Relaxed structures: Pm-3m ZrIr3(111) on Fdd2 PtF4(100)

1 cell of ZrIr3(111) on 1 of PtF4(100), with [1-10] along [001]; the film is strained by −0.6% and −0.8% in the plane and +0.5% along its normal. The learned potential PET-MAD placed the film on the substrate, for up to three pairs of terminations. DFT then relaxed up to 6 Å on each side of the interface, with the rest of the substrate held and the rest of the film rigid, and the same atoms of each slab alone.

The interface (32 F, 18 Ir, 8 Pt and 6 Zr atoms), relaxed in r2SCAN+rVV10:
64
Lattice="5.5336 0 0 2.7668 4.7977 0 0 0 44.8" pbc="T T F"
F 3.139 0.113 6.649
F 1.678 2.53 6.929
F 5.574 0.1 7.726
Pt 6.714 3.96 8.027
F 4.886 3.019 8.409
F 3.317 0.693 9.191
F 2.095 2.95 9.489
Pt 3.94 2.362 10.049
F 5.552 1.649 10.717
F 4.183 4.067 11.117
F 6.856 4.084 11.488
F 2.773 1.687 11.569
Pt 2.737 0 12.574
F 1.265 0.813 13.715
F 4.013 0.803 13.713
F 2.629 3.202 13.744
F 5.415 3.212 13.742
Pt 6.888 2.399 14.883
F 2.629 1.596 16.021
F 5.415 1.586 16.023
F 4.013 3.995 16.053
F 6.798 3.985 16.051
Pt 5.504 0 17.192
F 1.246 0.803 18.33
F 4.031 0.813 18.332
F 2.648 3.212 18.36
F 5.396 3.202 18.362
Pt 4.121 2.399 19.501
F 2.643 1.464 20.565
F 5.406 1.603 20.609
F 4.12 4.007 20.633
F 6.727 3.986 20.57
Pt 5.598 4.776 21.833
F 2.851 3.174 22.441
F 4.196 0.809 22.797
F 5.729 3.284 23.206
F 1.591 0.848 23.287
Pt 1.908 2.644 24.097
F 7.916 4.464 24.716
F 3.663 2.145 24.809
Ir 6.588 2.301 26.697
Zr 7.941 4.731 26.746
Ir 3.858 2.334 26.895
Ir 5.175 4.722 26.889
Zr 2.404 1.496 29.063
Ir 5.177 1.486 29.077
Ir 3.777 3.897 29.055
Ir 6.574 3.89 29.056
Ir 1.04 0.692 31.348
Ir 3.802 0.687 31.341
Ir 2.422 3.093 31.337
Zr 5.19 3.088 31.361
Ir 3.798 2.285 33.63
Ir 6.566 2.283 33.631
Ir 5.181 4.684 33.631
Zr 7.948 4.683 33.631
Zr 2.412 1.482 35.93
Ir 5.181 1.488 35.915
Ir 3.803 3.879 35.914
Ir 6.562 3.881 35.915
Ir 1.035 0.686 38.136
Ir 3.796 0.687 38.135
Ir 2.415 3.084 38.135
Zr 5.183 3.081 38.143

The strained slab of Pm-3m ZrIr3(111) alone (18 Ir and 6 Zr atoms), relaxed in r2SCAN+rVV10:
24
Lattice="5.5336 0 0 2.7668 4.7977 0 0 0 25.6" pbc="T T F"
Zr 7.976 4.67 7.069
Ir 3.827 2.272 7.17
Ir 6.619 2.26 7.168
Ir 5.212 4.699 7.167
Ir 5.215 1.45 9.358
Zr 2.449 1.475 9.391
Ir 3.811 3.885 9.358
Ir 6.614 3.883 9.358
Ir 1.056 0.669 11.652
Ir 3.829 0.668 11.652
Ir 2.442 3.074 11.652
Zr 5.208 3.069 11.659
Ir 3.822 2.268 13.936
Ir 6.59 2.266 13.937
Ir 5.206 4.667 13.937
Zr 7.973 4.666 13.937
Zr 2.437 1.465 16.236
Ir 5.206 1.472 16.221
Ir 3.828 3.862 16.22
Ir 6.587 3.864 16.221
Ir 1.06 0.67 18.442
Ir 3.821 0.67 18.441
Ir 2.44 3.067 18.441
Zr 5.208 3.064 18.449
